Relaxed structures: Pm-3m LaMg(100) on Fm-3m CaF2(111)

5 cells of LaMg(100) on 6 of CaF2(111), with [010] along [10-1]; the film is strained by +0.6% and −3.2% in the plane and +1.9% along its normal. The learned potential PET-MAD placed the film on the substrate, for up to three pairs of terminations. DFT then relaxed up to 6 Å on each side of the interface, with the rest of the substrate held and the rest of the film rigid, and the same atoms of each slab alone.

The interface (36 Ca, 72 F, 15 La and 15 Mg atoms), relaxed in r2SCAN+rVV10:
138
Lattice="3.8374 0 0 0 19.9395 0 0 0 43.2" pbc="T T F"
F 0.004 0.002 6.612
F 1.923 3.325 6.612
F 0.004 6.649 6.612
F 1.923 9.972 6.612
F 0.004 13.295 6.612
F 1.923 16.618 6.612
Ca 1.921 1.106 7.421
Ca 0.002 4.429 7.421
Ca 1.921 7.752 7.421
Ca 0.002 11.076 7.421
Ca 1.921 14.399 7.421
Ca 0.002 17.722 7.421
F 0.004 2.216 8.212
F 1.923 5.539 8.212
F 0.004 8.862 8.212
F 1.923 12.185 8.212
F 0.004 15.509 8.212
F 1.923 18.832 8.212
F 1.919 1.107 9.754
F 0 4.431 9.754
F 1.919 7.754 9.754
F 0 11.077 9.754
F 1.919 14.4 9.754
F 0 17.724 9.754
Ca 3.834 2.215 10.538
Ca 1.915 5.538 10.538
Ca 3.834 8.861 10.538
Ca 1.915 12.185 10.538
Ca 3.834 15.508 10.538
Ca 1.915 18.831 10.538
F 0 -0.002 11.326
F 1.919 3.322 11.326
F 0 6.645 11.326
F 1.919 9.968 11.326
F 0 13.291 11.326
F 1.919 16.615 11.326
F 0 2.216 12.898
F 1.919 5.539 12.898
F 0 8.862 12.898
F 1.919 12.185 12.898
F 0 15.508 12.898
F 1.919 18.832 12.898
Ca 0 0 13.681
Ca 1.919 3.323 13.681
Ca 0 6.646 13.681
Ca 1.919 9.97 13.681
Ca 0 13.293 13.681
Ca 1.919 16.616 13.681
F 1.919 1.108 14.464
F 0 4.431 14.464
F 1.919 7.754 14.464
F 0 11.077 14.464
F 1.919 14.401 14.464
F 0 17.724 14.464
F 0 0 16.031
F 1.919 3.323 16.031
F 0 6.646 16.031
F 1.919 9.97 16.031
F 0 13.293 16.031
F 1.919 16.616 16.031
Ca 1.919 1.108 16.814
Ca 0 4.431 16.814
Ca 1.919 7.754 16.814
Ca 0 11.077 16.814
Ca 1.919 14.401 16.814
Ca 0 17.724 16.814
F 0 2.216 17.597
F 1.919 5.539 17.597
F 0 8.862 17.597
F 1.919 12.185 17.597
F 0 15.508 17.597
F 1.919 18.832 17.597
F 0.013 11.05 19.15
F 1.942 14.404 19.126
F 0.012 17.76 19.142
F 1.921 1.126 19.19
F 0.001 4.441 19.209
F 1.92 7.734 19.182
Ca 1.941 12.157 19.896
Ca 0.031 15.525 19.863
Ca 1.924 18.849 19.943
Ca 0.006 2.225 20
Ca 1.919 5.552 20.013
Ca 0.006 8.86 19.986
F 0.036 13.301 20.615
F 1.956 16.634 20.64
F 1.925 9.946 20.733
F 1.926 3.328 20.815
F 0.002 6.68 20.822
F 0.001 19.928 20.777
F 0.055 15.552 22.132
F 2.002 12.167 22.176
F 1.918 18.762 22.308
F 3.834 2.161 22.371
F 1.926 5.577 22.39
F 3.829 8.988 22.389
Ca 0.012 13.388 22.883
Ca 2.021 16.543 22.96
Ca 3.771 19.835 23.141
Ca 1.993 3.277 23.186
Ca 3.77 6.694 23.198
Ca 1.99 10.093 23.158
F 1.917 14.374 23.603
F 0.154 17.486 23.935
F 1.795 0.985 23.956
F 0.13 4.45 23.958
F 1.775 7.929 23.989
F 0.224 11.421 23.99
La 0.796 12.288 26.393
La 0.658 16.918 26.42
La 1.227 0.862 26.509
La 0.68 4.561 26.51
La 1.137 8.291 26.511
Mg 2.759 14.58 28.16
Mg 2.83 10.449 28.38
Mg 2.823 18.718 28.499
Mg 2.862 2.675 28.632
Mg 2.856 6.498 28.593
La 0.902 12.572 30.31
La 0.911 16.569 30.335
La 0.904 8.586 30.44
La 0.897 0.628 30.501
La 0.954 4.605 30.546
Mg 2.836 2.611 32.43
Mg 2.836 6.599 32.43
Mg 2.836 10.587 32.43
Mg 2.836 14.575 32.43
Mg 2.836 18.563 32.43
La 0.916 0.615 34.456
La 0.916 4.603 34.456
La 0.916 8.591 34.456
La 0.916 12.579 34.456
La 0.916 16.567 34.456
Mg 2.836 2.606 36.479
Mg 2.836 6.594 36.479
Mg 2.836 10.582 36.479
Mg 2.836 14.569 36.479
Mg 2.836 18.558 36.479

The strained slab of Pm-3m LaMg(100) alone (15 La and 15 Mg atoms), relaxed in r2SCAN+rVV10:
30
Lattice="3.8374 0 0 0 19.9395 0 0 0 23.04" pbc="T T F"
La 1.063 0.677 6.548
La 1.071 4.662 6.556
La 1.067 8.639 6.562
La 1.065 12.632 6.555
La 1.067 16.622 6.551
Mg 2.989 2.665 8.445
Mg 2.988 10.643 8.445
Mg 2.986 14.63 8.441
Mg 2.983 18.613 8.434
Mg 2.988 6.652 8.454
La 1.073 0.668 10.443
La 1.065 4.658 10.446
La 1.067 8.651 10.448
La 1.066 12.639 10.447
La 1.066 16.625 10.444
Mg 2.99 2.666 12.443
Mg 2.99 6.654 12.443
Mg 2.99 10.642 12.443
Mg 2.99 14.63 12.443
Mg 2.99 18.618 12.443
La 1.07 0.67 14.469
La 1.07 4.658 14.469
La 1.07 8.646 14.469
La 1.07 12.634 14.469
La 1.07 16.622 14.469
Mg 2.99 2.661 16.492
Mg 2.99 6.649 16.492
Mg 2.99 10.637 16.492
Mg 2.99 14.624 16.492
Mg 2.99 18.612 16.492

The interface (36 Ca, 72 F, 15 La and 15 Mg atoms), relaxed in r2SCAN+rVV10:
138
Lattice="3.8374 0 0 0 19.9395 0 0 0 43.2" pbc="T T F"
F 0.004 0.002 6.763
F 1.923 3.325 6.763
F 0.004 6.649 6.763
F 1.923 9.972 6.763
F 0.004 13.295 6.763
F 1.923 16.618 6.763
Ca 1.921 1.106 7.572
Ca 0.002 4.429 7.572
Ca 1.921 7.752 7.572
Ca 0.002 11.076 7.572
Ca 1.921 14.399 7.572
Ca 0.002 17.722 7.572
F 0.004 2.216 8.362
F 1.923 5.539 8.362
F 0.004 8.862 8.362
F 1.923 12.185 8.362
F 0.004 15.509 8.362
F 1.923 18.832 8.362
F 1.919 1.107 9.904
F 0 4.431 9.904
F 1.919 7.754 9.904
F 0 11.077 9.904
F 1.919 14.4 9.904
F 0 17.724 9.904
Ca 3.834 2.215 10.688
Ca 1.915 5.538 10.688
Ca 3.834 8.861 10.688
Ca 1.915 12.185 10.688
Ca 3.834 15.508 10.688
Ca 1.915 18.831 10.688
F 0 -0.002 11.477
F 1.919 3.322 11.477
F 0 6.645 11.477
F 1.919 9.968 11.477
F 0 13.291 11.477
F 1.919 16.615 11.477
F 0 2.216 13.048
F 1.919 5.539 13.048
F 0 8.862 13.048
F 1.919 12.185 13.048
F 0 15.508 13.048
F 1.919 18.832 13.048
Ca 0 0 13.831
Ca 1.919 3.323 13.831
Ca 0 6.646 13.831
Ca 1.919 9.97 13.831
Ca 0 13.293 13.831
Ca 1.919 16.616 13.831
F 1.919 1.108 14.615
F 0 4.431 14.615
F 1.919 7.754 14.615
F 0 11.077 14.615
F 1.919 14.401 14.615
F 0 17.724 14.615
F 0 0 16.181
F 1.919 3.323 16.181
F 0 6.646 16.181
F 1.919 9.97 16.181
F 0 13.293 16.181
F 1.919 16.616 16.181
Ca 1.919 1.108 16.965
Ca 0 4.431 16.965
Ca 1.919 7.754 16.965
Ca 0 11.077 16.965
Ca 1.919 14.401 16.965
Ca 0 17.724 16.965
F 0 2.216 17.748
F 1.919 5.539 17.748
F 0 8.862 17.748
F 1.919 12.185 17.748
F 0 15.508 17.748
F 1.919 18.832 17.748
F 1.919 1.098 19.314
F 0 4.456 19.332
F 1.919 7.741 19.327
F 0 11.081 19.31
F 1.919 14.386 19.297
F 0 17.74 19.306
Ca 0 15.508 20.049
Ca 0 2.226 20.097
Ca 1.919 5.543 20.129
Ca 0 8.874 20.118
Ca 1.919 12.167 20.088
Ca 1.919 18.832 20.091
F 1.919 16.6 20.82
F 0 0.003 20.903
F 1.919 3.309 20.866
F 1.919 9.964 20.871
F 0 13.303 20.862
F 0 6.68 20.952
F 0 2.273 22.432
F 1.918 12.151 22.422
F 0 15.558 22.363
F 1.919 18.731 22.434
F 1.918 5.45 22.477
F 0 9.032 22.479
Ca 1.919 3.262 23.244
Ca 0 13.37 23.155
Ca 1.919 16.559 23.157
Ca 0 19.929 23.212
Ca 0 6.677 23.265
Ca 1.918 9.99 23.281
F 1.919 1.053 23.8
F 1.919 7.771 23.791
F 1.919 14.407 23.857
F 0 17.601 24.111
F 3.837 4.415 24.175
F 3.837 11.277 24.18
Mg 3.837 17.374 26.122
Mg 3.836 4.391 26.194
Mg 3.836 11.619 26.174
Mg 3.836 0.691 26.811
Mg 3.836 8.476 26.792
La 1.918 14.536 28.015
La 1.917 6.205 28.531
La 1.917 2.835 28.639
La 1.918 18.451 28.642
La 1.917 10.573 28.694
Mg 3.836 12.763 30.43
Mg 3.836 16.301 30.426
Mg 3.836 0.636 30.492
Mg 3.836 8.39 30.452
Mg 3.836 4.577 30.725
La 1.917 2.556 32.557
La 1.917 6.544 32.557
La 1.917 10.532 32.557
La 1.917 14.52 32.557
La 1.917 18.507 32.557
Mg 0.002 0.56 34.565
Mg 0.002 4.548 34.565
Mg 0.002 8.536 34.565
Mg 0.002 12.524 34.565
Mg 0.002 16.511 34.565
La 1.918 2.553 36.452
La 1.918 6.541 36.452
La 1.918 10.529 36.452
La 1.918 14.517 36.452
La 1.918 18.505 36.452

The strained slab of Pm-3m LaMg(100) alone (15 La and 15 Mg atoms), relaxed in r2SCAN+rVV10:
30
Lattice="3.8374 0 0 0 19.9395 0 0 0 23.04" pbc="T T F"
Mg 3.836 0.581 6.499
Mg 3.836 4.48 6.479
Mg 3.837 8.667 6.489
Mg 3.836 12.421 6.483
Mg 3.836 16.679 6.476
La 1.917 2.574 8.631
La 1.917 6.562 8.571
La 1.917 10.555 8.64
La 1.917 14.557 8.551
La 1.917 18.551 8.637
Mg 3.836 0.595 10.64
Mg 3.836 4.593 10.61
Mg 3.836 8.532 10.614
Mg 3.836 12.59 10.606
Mg 3.836 16.519 10.605
La 1.917 2.584 12.62
La 1.917 6.572 12.62
La 1.917 10.56 12.62
La 1.917 14.548 12.62
La 1.917 18.535 12.62
Mg 0.002 0.588 14.628
Mg 0.002 4.576 14.628
Mg 0.002 8.564 14.628
Mg 0.002 12.552 14.628
Mg 0.002 16.54 14.628
La 1.918 2.582 16.515
La 1.918 6.569 16.515
La 1.918 10.557 16.515
La 1.918 14.545 16.515
La 1.918 18.533 16.515
